Relaxed surfaces of Ti2ZnAl (P4/mmm)

Miller indices refer to the conventional cell with roughly a = 4.0 Å, c = 4.0 Å. A slab's termination, or an adsorbate's site, needn't be the most stable one. Unless it was free, the lattice is the bulk crystal's, which may come from another functional.

A (111) slab (10 Al, 20 Ti and 10 Zn atoms), relaxed in r2SCAN:
40
Lattice="5.5231 0 0 0 9.9641 0 0 0 23.8939" pbc="T T F"
Al 0 4.923 7.292
Al 2.762 9.905 7.292
Ti 1.378 2.48 7.398
Ti 4.145 2.48 7.398
Zn 2.762 4.952 7.377
Ti 1.384 7.462 7.398
Ti 4.139 7.462 7.398
Zn 0 9.934 7.377
Ti 1.382 0.973 9.638
Ti 4.141 0.973 9.638
Al 2.762 3.449 9.646
Zn 0 3.468 9.646
Ti 1.38 5.955 9.638
Ti 4.144 5.955 9.638
Al 0 8.431 9.646
Zn 2.762 8.45 9.646
Al 0 1.921 11.947
Zn 2.762 1.921 11.947
Ti 1.381 4.412 11.947
Ti 4.142 4.412 11.947
Zn 0 6.903 11.947
Al 2.762 6.903 11.947
Ti 1.381 9.394 11.947
Ti 4.142 9.394 11.947
Zn 0 0.373 14.248
Al 2.762 0.393 14.248
Al 0 5.375 14.248
Zn 2.762 5.355 14.248
Ti 1.382 2.868 14.256
Ti 4.141 2.868 14.256
Ti 1.38 7.85 14.256
Ti 4.144 7.85 14.256
Ti 1.378 1.361 16.496
Ti 4.145 1.361 16.496
Zn 0 3.871 16.517
Ti 1.384 6.344 16.496
Ti 4.139 6.344 16.496
Zn 2.762 8.853 16.517
Al 2.762 3.9 16.602
Al 0 8.882 16.602

A (001) slab (4 Al, 8 Ti and 4 Zn atoms, net moment 3 μB), relaxed in r2SCAN with the first 8 atoms held:
16
Lattice="3.9054 0 0 0 3.9054 0 0 0 29.2133" pbc="T T F"
Ti 1.953 0 11.497
Ti 0 1.953 11.497
Zn 0 0 13.57
Al 1.953 1.953 13.57
Ti 1.953 0 15.643
Ti 0 1.953 15.643
Zn 0 0 17.717
Al 1.953 1.953 17.717
Ti 1.953 0 7.458
Ti 0 1.953 7.458
Al 1.953 1.953 9.444
Zn 0 0 9.455
Ti 1.953 0 19.791
Ti 0 1.953 19.791
Zn 0 0 21.675
Al 1.953 1.953 21.733

A (211) slab (14 Al, 28 Ti and 14 Zn atoms), relaxed in r2SCAN with the first 24 atoms held:
56
Lattice="8.7327 0 0 1.7465 8.9989 0 0 0 25.1624" pbc="T T F"
Al 4.366 1.695 10.569
Ti 2.62 3.945 10.569
Al 9.606 6.194 10.569
Ti 7.859 8.444 10.569
Zn 6.986 2.034 11.374
Ti 5.24 4.284 11.374
Zn 3.493 6.533 11.374
Ti 1.747 8.783 11.374
Ti 2.62 0.123 12.179
Al 0.873 2.373 12.179
Ti 7.859 4.623 12.179
Al 6.113 6.872 12.179
Ti 5.24 0.462 12.984
Zn 3.493 2.712 12.984
Ti 1.747 4.962 12.984
Zn 8.733 7.211 12.984
Ti 7.859 0.801 13.788
Al 6.113 3.051 13.788
Ti 4.366 5.301 13.788
Al 2.62 7.55 13.788
Ti 1.747 1.14 14.593
Zn 8.733 3.39 14.593
Ti 6.986 5.639 14.593
Zn 5.24 7.889 14.593
Al 2.642 0.46 7.447
Ti 0.77 2.579 7.44
Al 7.882 4.96 7.447
Ti 6.009 7.078 7.44
Zn 5.183 0.712 8.206
Ti 3.407 2.963 8.199
Zn 1.69 5.211 8.206
Ti 8.646 7.462 8.199
Ti 6.139 3.286 8.93
Ti 2.645 7.786 8.93
Al 7.813 1.013 8.95
Al 4.32 5.513 8.95
Zn 1.731 1.351 9.79
Ti 8.727 3.579 9.769
Zn 6.971 5.85 9.79
Ti 5.234 8.078 9.769
Ti 4.349 1.486 15.378
Al 2.644 3.719 15.376
Ti 9.588 5.985 15.378
Al 7.883 8.218 15.376
Ti 6.933 1.805 16.226
Zn 5.259 4.082 16.183
Ti 3.44 6.305 16.226
Zn 1.766 8.582 16.183
Ti 0.935 2.133 16.956
Al 7.85 4.332 17.039
Ti 6.175 6.633 16.956
Al 4.357 8.832 17.039
Zn 5.194 0.145 17.648
Zn 1.701 4.644 17.648
Ti 3.605 2.478 17.698
Ti 8.845 6.977 17.698
